Relaxed structures from a DFT study of the etch step *MoOF3 + *F → MoOF4(g) (the Mo is an adatom, and takes F from the terrace) on Mo(110) with 8.0 F per nm² on its terrace

They can include metastable forms and reference structures, such as a clean host or a free molecule. Learned potentials proposed many of the starting structures, and made any amorphous part.

A slab (F12Mo65O), relaxed in r2SCAN+rVV10 with the first 32 atoms held:
78
Lattice="10.8912 0 0 -3.6304 10.2683 0 0 0 22.5" pbc="T T F"
Mo 0.908 1.284 6
Mo 3.63 1.284 6
Mo 6.353 1.284 6
Mo 9.076 1.284 6
Mo 0 3.851 6
Mo 2.723 3.851 6
Mo 5.446 3.851 6
Mo 8.168 3.851 6
Mo -0.908 6.418 6
Mo 1.815 6.418 6
Mo 4.538 6.418 6
Mo 7.261 6.418 6
Mo -1.815 8.985 6
Mo 0.908 8.985 6
Mo 3.63 8.985 6
Mo 6.353 8.985 6
Mo 0 0 8.223
Mo 2.723 0 8.223
Mo 5.446 0 8.223
Mo 8.168 0 8.223
Mo -0.908 2.567 8.223
Mo 1.815 2.567 8.223
Mo 4.538 2.567 8.223
Mo 7.261 2.567 8.223
Mo -1.815 5.134 8.223
Mo 0.908 5.134 8.223
Mo 3.63 5.134 8.223
Mo 6.353 5.134 8.223
Mo -2.723 7.701 8.223
Mo 0 7.701 8.223
Mo 2.723 7.701 8.223
Mo 5.446 7.701 8.223
Mo 0.939 1.261 10.446
Mo 9.077 1.292 10.444
Mo -0.006 3.847 10.443
Mo 2.712 3.831 10.428
Mo 5.417 3.837 10.412
Mo 4.563 6.4 10.436
Mo 7.264 6.45 10.412
Mo 0.9 8.991 10.441
Mo 6.368 9.001 10.428
Mo 3.665 1.26 10.497
Mo 6.38 1.277 10.503
Mo 8.184 3.841 10.452
Mo -0.892 6.396 10.503
Mo 1.825 6.397 10.495
Mo -1.783 8.96 10.497
Mo 3.653 8.983 10.494
Mo 10.859 0.042 12.548
Mo 1.767 2.584 12.548
Mo 2.706 7.707 12.532
Mo 4.576 2.589 12.572
Mo 7.226 2.603 12.622
Mo 6.44 5.074 12.576
Mo 9.031 5.158 12.621
Mo 8.158 7.656 12.574
Mo -0.783 2.477 12.659
Mo 1.009 5.007 12.673
Mo 3.652 5.029 12.674
Mo 0.131 7.721 12.721
Mo 5.545 7.717 12.672
Mo 1.848 10.136 12.728
Mo -0.817 10.207 12.685
Mo 4.685 10.207 12.675
O 3.955 6.832 13.854
F 3.001 1.736 14.024
F 5.763 1.67 14.041
F -1.459 6.85 14.04
F -2.45 9.428 14.021
F 8.527 1.872 14.086
F -0.723 4.186 14.083
F 1.071 6.497 14.187
F 3.32 9.693 14.205
F 0.345 9.388 14.257
Mo 5.472 5.755 14.684
F 3.96 4.473 14.847
F 6.185 7.603 14.846
F 6.571 4.97 15.971

A slab (F12Mo65O), relaxed in r2SCAN+rVV10 with the first 32 atoms held:
78
Lattice="10.8912 0 0 -3.6304 10.2683 0 0 0 22.5" pbc="T T F"
Mo 0.908 1.284 6
Mo 3.63 1.284 6
Mo 6.353 1.284 6
Mo 9.076 1.284 6
Mo 0 3.851 6
Mo 2.723 3.851 6
Mo 5.446 3.851 6
Mo 8.168 3.851 6
Mo -0.908 6.418 6
Mo 1.815 6.418 6
Mo 4.538 6.418 6
Mo 7.261 6.418 6
Mo -1.815 8.985 6
Mo 0.908 8.985 6
Mo 3.63 8.985 6
Mo 6.353 8.985 6
Mo 0 0 8.223
Mo 2.723 0 8.223
Mo 5.446 0 8.223
Mo 8.168 0 8.223
Mo -0.908 2.567 8.223
Mo 1.815 2.567 8.223
Mo 4.538 2.567 8.223
Mo 7.261 2.567 8.223
Mo -1.815 5.134 8.223
Mo 0.908 5.134 8.223
Mo 3.63 5.134 8.223
Mo 6.353 5.134 8.223
Mo -2.723 7.701 8.223
Mo 0 7.701 8.223
Mo 2.723 7.701 8.223
Mo 5.446 7.701 8.223
Mo 2.72 3.837 10.415
Mo 5.422 3.834 10.418
Mo 8.182 3.843 10.43
Mo 0.007 3.854 10.443
Mo 7.272 6.441 10.421
Mo 0.907 8.978 10.447
Mo 6.361 8.993 10.411
Mo 0.918 1.275 10.488
Mo 3.655 1.262 10.491
Mo 6.376 1.275 10.498
Mo 9.081 1.288 10.454
Mo -0.903 6.404 10.476
Mo 1.843 6.397 10.464
Mo 4.566 6.396 10.454
Mo -1.797 8.974 10.505
Mo 3.663 8.977 10.49
Mo 1.841 2.537 12.59
Mo 4.53 2.57 12.565
Mo 7.266 2.582 12.619
Mo 0.961 5.031 12.581
Mo -1.798 5.136 12.638
Mo 6.451 5.06 12.582
Mo -2.721 7.695 12.576
Mo 2.68 7.663 12.572
Mo 7.219 10.225 12.604
Mo -0.877 2.636 12.657
Mo 3.601 5.019 12.706
Mo 0.176 7.668 12.651
Mo 5.544 7.713 12.69
Mo -0.776 10.224 12.683
Mo 1.86 10.154 12.705
Mo 4.69 10.156 12.656
O 3.987 6.826 13.866
F 0.367 1.647 14.024
F 5.79 1.711 14.01
F -1.42 6.841 14.016
F -2.407 9.369 14.04
F 3.057 1.71 14.095
F 8.54 1.779 14.071
F -0.628 4.273 14.16
F 0.331 9.289 14.223
F 3.293 9.676 14.189
Mo 5.493 5.719 14.691
F 3.949 4.477 14.864
F 6.203 7.561 14.879
F 6.596 4.912 15.961

A slab (F12Mo65O), relaxed in r2SCAN+rVV10 with the first 32 atoms held:
78
Lattice="10.8912 0 0 -3.6304 10.2683 0 0 0 22.5" pbc="T T F"
Mo 0.908 1.284 6
Mo 3.63 1.284 6
Mo 6.353 1.284 6
Mo 9.076 1.284 6
Mo 0 3.851 6
Mo 2.723 3.851 6
Mo 5.446 3.851 6
Mo 8.168 3.851 6
Mo -0.908 6.418 6
Mo 1.815 6.418 6
Mo 4.538 6.418 6
Mo 7.261 6.418 6
Mo -1.815 8.985 6
Mo 0.908 8.985 6
Mo 3.63 8.985 6
Mo 6.353 8.985 6
Mo 0 0 8.223
Mo 2.723 0 8.223
Mo 5.446 0 8.223
Mo 8.168 0 8.223
Mo -0.908 2.567 8.223
Mo 1.815 2.567 8.223
Mo 4.538 2.567 8.223
Mo 7.261 2.567 8.223
Mo -1.815 5.134 8.223
Mo 0.908 5.134 8.223
Mo 3.63 5.134 8.223
Mo 6.353 5.134 8.223
Mo -2.723 7.701 8.223
Mo 0 7.701 8.223
Mo 2.723 7.701 8.223
Mo 5.446 7.701 8.223
Mo -0.016 3.847 10.449
Mo 2.719 3.839 10.406
Mo 5.416 3.83 10.405
Mo 8.187 3.841 10.435
Mo 4.561 6.404 10.445
Mo 7.286 6.442 10.416
Mo 0.913 8.978 10.423
Mo 6.366 8.993 10.408
Mo 0.913 1.283 10.504
Mo 3.639 1.269 10.488
Mo 6.371 1.275 10.484
Mo 9.078 1.278 10.474
Mo -0.892 6.417 10.494
Mo 1.822 6.395 10.473
Mo -1.792 8.979 10.505
Mo 3.657 8.965 10.495
Mo 7.183 2.535 12.61
Mo 1.752 2.643 12.629
Mo 4.556 2.575 12.578
Mo 1.031 5.056 12.601
Mo 6.454 5.058 12.566
Mo 8.156 7.701 12.574
Mo 2.696 7.777 12.585
Mo 1.815 10.205 12.642
Mo 7.217 10.219 12.635
Mo -0.866 2.673 12.699
Mo 3.663 5.041 12.653
Mo 9.051 5.094 12.691
Mo 0.108 7.657 12.699
Mo 5.579 7.707 12.676
Mo -0.692 10.132 12.67
Mo 4.727 10.18 12.653
O 3.97 6.806 13.826
F 0.364 1.605 14.043
F 8.469 1.645 14.03
F 3.024 1.704 14.021
F -1.534 6.813 14.038
F 5.747 1.665 14.064
F -2.344 9.398 14.051
F 3.149 9.471 14.104
F 0.916 6.38 14.224
F -1.206 3.993 14.317
Mo 5.482 5.716 14.678
F 3.954 4.465 14.852
F 6.17 7.565 14.876
F 6.576 4.917 15.956

A slab (F12Mo65O), relaxed in r2SCAN+rVV10 with the first 32 atoms held:
78
Lattice="10.8912 0 0 -3.6304 10.2683 0 0 0 22.5" pbc="T T F"
Mo 0.908 1.284 6
Mo 3.63 1.284 6
Mo 6.353 1.284 6
Mo 9.076 1.284 6
Mo 0 3.851 6
Mo 2.723 3.851 6
Mo 5.446 3.851 6
Mo 8.168 3.851 6
Mo -0.908 6.418 6
Mo 1.815 6.418 6
Mo 4.538 6.418 6
Mo 7.261 6.418 6
Mo -1.815 8.985 6
Mo 0.908 8.985 6
Mo 3.63 8.985 6
Mo 6.353 8.985 6
Mo 0 0 8.223
Mo 2.723 0 8.223
Mo 5.446 0 8.223
Mo 8.168 0 8.223
Mo -0.908 2.567 8.223
Mo 1.815 2.567 8.223
Mo 4.538 2.567 8.223
Mo 7.261 2.567 8.223
Mo -1.815 5.134 8.223
Mo 0.908 5.134 8.223
Mo 3.63 5.134 8.223
Mo 6.353 5.134 8.223
Mo -2.723 7.701 8.223
Mo 0 7.701 8.223
Mo 2.723 7.701 8.223
Mo 5.446 7.701 8.223
Mo 9.081 1.28 10.449
Mo 2.72 3.841 10.411
Mo 5.426 3.83 10.413
Mo 8.182 3.841 10.427
Mo 4.56 6.402 10.45
Mo 7.273 6.444 10.414
Mo 0.914 8.98 10.421
Mo 6.36 8.991 10.41
Mo 0.912 1.28 10.5
Mo 3.643 1.266 10.494
Mo 6.376 1.271 10.492
Mo 0.007 3.849 10.45
Mo -0.889 6.4 10.491
Mo 1.835 6.396 10.499
Mo -1.797 8.979 10.494
Mo 3.659 8.975 10.497
Mo 1.836 2.612 12.624
Mo 4.546 2.572 12.57
Mo 7.261 2.568 12.634
Mo -1.816 5.139 12.631
Mo 6.463 5.056 12.582
Mo 0.08 7.691 12.649
Mo 2.665 7.731 12.588
Mo 8.166 7.689 12.571
Mo 7.222 10.236 12.623
Mo 9.975 2.568 12.658
Mo 1.021 4.98 12.656
Mo 3.664 5.008 12.667
Mo 5.568 7.71 12.665
Mo -0.695 10.117 12.677
Mo 1.858 10.192 12.654
Mo 4.715 10.209 12.655
O 3.977 6.818 13.814
F 0.401 1.644 14.015
F 3.057 1.656 14.049
F 5.778 1.698 14.031
F -1.485 6.825 14.033
F -2.363 9.401 14.048
F 8.516 1.819 14.137
F -0.667 4.214 14.126
F 1.132 6.614 14.134
F 3.238 9.601 14.147
Mo 5.488 5.746 14.682
F 3.958 4.5 14.874
F 6.157 7.602 14.874
F 6.583 4.97 15.978

A slab (F8Mo64), relaxed in r2SCAN+rVV10 with the first 32 atoms held:
72
Lattice="10.8912 0 0 -3.6304 10.2683 0 0 0 22.5" pbc="T T F"
Mo 0.908 1.284 6
Mo 3.63 1.284 6
Mo 6.353 1.284 6
Mo 9.076 1.284 6
Mo 0 3.851 6
Mo 2.723 3.851 6
Mo 5.446 3.851 6
Mo 8.168 3.851 6
Mo -0.908 6.418 6
Mo 1.815 6.418 6
Mo 4.538 6.418 6
Mo 7.261 6.418 6
Mo -1.815 8.985 6
Mo 0.908 8.985 6
Mo 3.63 8.985 6
Mo 6.353 8.985 6
Mo 0 0 8.223
Mo 2.723 0 8.223
Mo 5.446 0 8.223
Mo 8.168 0 8.223
Mo -0.908 2.567 8.223
Mo 1.815 2.567 8.223
Mo 4.538 2.567 8.223
Mo 7.261 2.567 8.223
Mo -1.815 5.134 8.223
Mo 0.908 5.134 8.223
Mo 3.63 5.134 8.223
Mo 6.353 5.134 8.223
Mo -2.723 7.701 8.223
Mo 0 7.701 8.223
Mo 2.723 7.701 8.223
Mo 5.446 7.701 8.223
Mo 2.733 3.847 10.42
Mo 5.472 3.834 10.434
Mo 4.543 6.418 10.439
Mo 7.263 6.413 10.417
Mo 0.928 8.963 10.448
Mo 6.369 8.978 10.425
Mo 0.904 1.289 10.506
Mo 3.629 1.287 10.49
Mo 6.342 1.275 10.494
Mo 9.071 1.289 10.463
Mo 0.01 3.841 10.483
Mo 8.189 3.838 10.463
Mo -0.894 6.401 10.463
Mo 1.834 6.401 10.453
Mo -1.818 8.985 10.455
Mo 3.637 8.984 10.463
Mo 3.714 5.086 12.537
Mo 5.488 7.616 12.523
Mo 1.849 2.63 12.645
Mo 4.518 2.611 12.642
Mo 1.082 5.094 12.649
Mo 6.398 5.104 12.577
Mo 9.023 5.247 12.573
Mo -2.617 7.656 12.62
Mo -0.006 7.741 12.566
Mo 4.643 10.117 12.588
Mo 1.811 10.215 12.617
Mo 10.762 0.028 12.655
Mo 9.886 2.471 12.697
Mo 7.272 2.602 12.685
Mo 2.779 7.602 12.691
Mo -0.765 10.099 12.662
F -0.557 4.385 13.98
F 3.067 1.611 14.055
F 5.768 1.658 14.056
F 0.43 1.761 14.08
F 1.179 6.907 14.11
F -2.483 9.404 14.071
F 3.08 9.363 14.08
F 8.529 2.397 14.327

A slab (F12Mo65O), relaxed in r2SCAN+rVV10 with the first 32 atoms held:
78
Lattice="10.8912 0 0 -3.6304 10.2683 0 0 0 22.5" pbc="T T F"
Mo 0.908 1.284 6
Mo 3.63 1.284 6
Mo 6.353 1.284 6
Mo 9.076 1.284 6
Mo 0 3.851 6
Mo 2.723 3.851 6
Mo 5.446 3.851 6
Mo 8.168 3.851 6
Mo -0.908 6.418 6
Mo 1.815 6.418 6
Mo 4.538 6.418 6
Mo 7.261 6.418 6
Mo -1.815 8.985 6
Mo 0.908 8.985 6
Mo 3.63 8.985 6
Mo 6.353 8.985 6
Mo 0 0 8.223
Mo 2.723 0 8.223
Mo 5.446 0 8.223
Mo 8.168 0 8.223
Mo -0.908 2.567 8.223
Mo 1.815 2.567 8.223
Mo 4.538 2.567 8.223
Mo 7.261 2.567 8.223
Mo -1.815 5.134 8.223
Mo 0.908 5.134 8.223
Mo 3.63 5.134 8.223
Mo 6.353 5.134 8.223
Mo -2.723 7.701 8.223
Mo 0 7.701 8.223
Mo 2.723 7.701 8.223
Mo 5.446 7.701 8.223
Mo 0.917 1.28 10.403
Mo 3.644 1.271 10.405
Mo 6.352 1.288 10.438
Mo 9.07 1.286 10.448
Mo -0.881 6.409 10.422
Mo 4.537 6.41 10.426
Mo 7.301 6.455 10.427
Mo 2.73 3.85 10.486
Mo 5.451 3.847 10.457
Mo 0.007 3.85 10.462
Mo 8.181 3.855 10.453
Mo 1.853 6.404 10.496
Mo -1.796 8.996 10.486
Mo 0.919 8.978 10.504
Mo 3.65 8.979 10.493
Mo 6.361 8.981 10.507
Mo 6.3 5.133 12.515
Mo 8.118 0.025 12.625
Mo 2.658 0.056 12.607
Mo -0.787 2.454 12.567
Mo 1.94 2.467 12.579
Mo 4.539 2.459 12.614
Mo -1.799 5.117 12.64
Mo 0.009 7.593 12.625
Mo 1.819 10.264 12.605
Mo 10.846 0.087 12.66
Mo 7.308 2.47 12.735
Mo 0.824 5.084 12.668
Mo -2.56 7.544 12.651
Mo 2.926 7.537 12.677
Mo 5.467 7.611 12.672
Mo 3.705 5.139 12.794
O 7.635 4.328 13.836
F -2.369 9.402 14.027
F 0.321 9.392 13.987
F 5.786 9.439 14.03
F 1.99 4.031 14.055
F -0.629 4.126 14.097
F 1.303 6.849 14.117
F 3.04 9.365 14.066
F 6.915 7.191 14.167
Mo 5.841 3.782 14.707
F 4.535 2.285 14.761
F 7.086 2.196 14.91
F 4.17 4.965 14.856
F 6.4 5.034 15.985

A slab (F12Mo65O), relaxed in r2SCAN+rVV10 with the first 32 atoms held:
78
Lattice="10.8912 0 0 -3.6304 10.2683 0 0 0 22.5" pbc="T T F"
Mo 0.908 1.284 6
Mo 3.63 1.284 6
Mo 6.353 1.284 6
Mo 9.076 1.284 6
Mo 0 3.851 6
Mo 2.723 3.851 6
Mo 5.446 3.851 6
Mo 8.168 3.851 6
Mo -0.908 6.418 6
Mo 1.815 6.418 6
Mo 4.538 6.418 6
Mo 7.261 6.418 6
Mo -1.815 8.985 6
Mo 0.908 8.985 6
Mo 3.63 8.985 6
Mo 6.353 8.985 6
Mo 0 0 8.223
Mo 2.723 0 8.223
Mo 5.446 0 8.223
Mo 8.168 0 8.223
Mo -0.908 2.567 8.223
Mo 1.815 2.567 8.223
Mo 4.538 2.567 8.223
Mo 7.261 2.567 8.223
Mo -1.815 5.134 8.223
Mo 0.908 5.134 8.223
Mo 3.63 5.134 8.223
Mo 6.353 5.134 8.223
Mo -2.723 7.701 8.223
Mo 0 7.701 8.223
Mo 2.723 7.701 8.223
Mo 5.446 7.701 8.223
Mo 0.91 1.281 10.433
Mo 3.638 1.268 10.408
Mo 6.358 1.295 10.447
Mo -0.877 6.418 10.408
Mo 4.548 6.403 10.424
Mo 7.3 6.442 10.392
Mo 9.074 1.289 10.458
Mo 0.01 3.849 10.513
Mo 2.741 3.84 10.497
Mo 5.452 3.845 10.455
Mo 8.179 3.862 10.456
Mo 1.858 6.406 10.488
Mo -1.805 8.993 10.468
Mo 0.929 8.979 10.507
Mo 3.648 8.988 10.492
Mo 6.351 8.981 10.461
Mo 6.329 5.198 12.532
Mo 2.699 0.002 12.581
Mo 5.46 0.021 12.605
Mo 1.934 2.4 12.621
Mo 4.516 2.471 12.606
Mo 9.993 2.455 12.604
Mo 0.858 5.116 12.635
Mo -1.817 5.205 12.642
Mo -2.547 7.623 12.559
Mo 5.522 7.628 12.588
Mo 4.512 10.266 12.634
Mo 2.884 7.519 12.687
Mo 0.059 7.601 12.658
Mo 7.218 10.244 12.675
Mo 7.321 2.481 12.752
Mo 3.702 5.163 12.808
O 7.654 4.331 13.834
F 2.02 4.063 14.021
F -0.592 4.223 14.04
F 0.349 9.424 14.003
F 3.07 9.378 14.041
F 0.332 1.683 14.134
F -2.396 9.292 14.055
F 5.765 9.344 14.082
F 1.396 7.053 14.201
F 4.489 2.397 14.742
Mo 5.81 3.893 14.702
F 6.998 2.257 14.909
F 4.137 5.049 14.889
F 6.423 5.189 15.918

A slab (F12Mo65O), relaxed in r2SCAN+rVV10 with the first 32 atoms held:
78
Lattice="10.8912 0 0 -3.6304 10.2683 0 0 0 22.5" pbc="T T F"
Mo 0.908 1.284 6
Mo 3.63 1.284 6
Mo 6.353 1.284 6
Mo 9.076 1.284 6
Mo 0 3.851 6
Mo 2.723 3.851 6
Mo 5.446 3.851 6
Mo 8.168 3.851 6
Mo -0.908 6.418 6
Mo 1.815 6.418 6
Mo 4.538 6.418 6
Mo 7.261 6.418 6
Mo -1.815 8.985 6
Mo 0.908 8.985 6
Mo 3.63 8.985 6
Mo 6.353 8.985 6
Mo 0 0 8.223
Mo 2.723 0 8.223
Mo 5.446 0 8.223
Mo 8.168 0 8.223
Mo -0.908 2.567 8.223
Mo 1.815 2.567 8.223
Mo 4.538 2.567 8.223
Mo 7.261 2.567 8.223
Mo -1.815 5.134 8.223
Mo 0.908 5.134 8.223
Mo 3.63 5.134 8.223
Mo 6.353 5.134 8.223
Mo -2.723 7.701 8.223
Mo 0 7.701 8.223
Mo 2.723 7.701 8.223
Mo 5.446 7.701 8.223
Mo 0.895 1.274 10.404
Mo 3.632 1.263 10.435
Mo 6.354 1.3 10.432
Mo 5.446 3.852 10.439
Mo -0.897 6.422 10.413
Mo 4.514 6.427 10.431
Mo 7.281 6.449 10.385
Mo 9.063 1.282 10.495
Mo 0.011 3.865 10.466
Mo 2.732 3.85 10.461
Mo 8.178 3.864 10.477
Mo 1.826 6.411 10.457
Mo -1.797 8.967 10.504
Mo 0.927 8.966 10.51
Mo 3.626 8.984 10.497
Mo 6.348 8.975 10.513
Mo 6.292 5.215 12.52
Mo 2.627 0.125 12.566
Mo 5.469 0.051 12.604
Mo -0.806 2.427 12.572
Mo 1.894 2.487 12.574
Mo 4.538 2.555 12.597
Mo 0.812 5.131 12.595
Mo 9.018 5.147 12.6
Mo -2.663 7.649 12.613
Mo 5.462 7.625 12.645
Mo 0.052 0.021 12.68
Mo 8.001 0.102 12.651
Mo 7.185 2.538 12.746
Mo 2.75 7.565 12.726
Mo 3.614 5.183 12.773
Mo 0.038 7.536 12.778
O 7.589 4.358 13.839
F 1.939 4.077 14.031
F -0.664 4.16 14.018
F 6.914 8.57 14.008
F 0.355 9.761 14.02
F 9.615 0.795 14.131
F 4.218 8.551 14.081
F -1.374 7.616 14.295
F 1.497 7.555 14.351
F 4.427 2.444 14.73
Mo 5.741 3.946 14.712
F 6.945 2.322 14.944
F 4.07 5.11 14.861
F 6.35 5.26 15.905
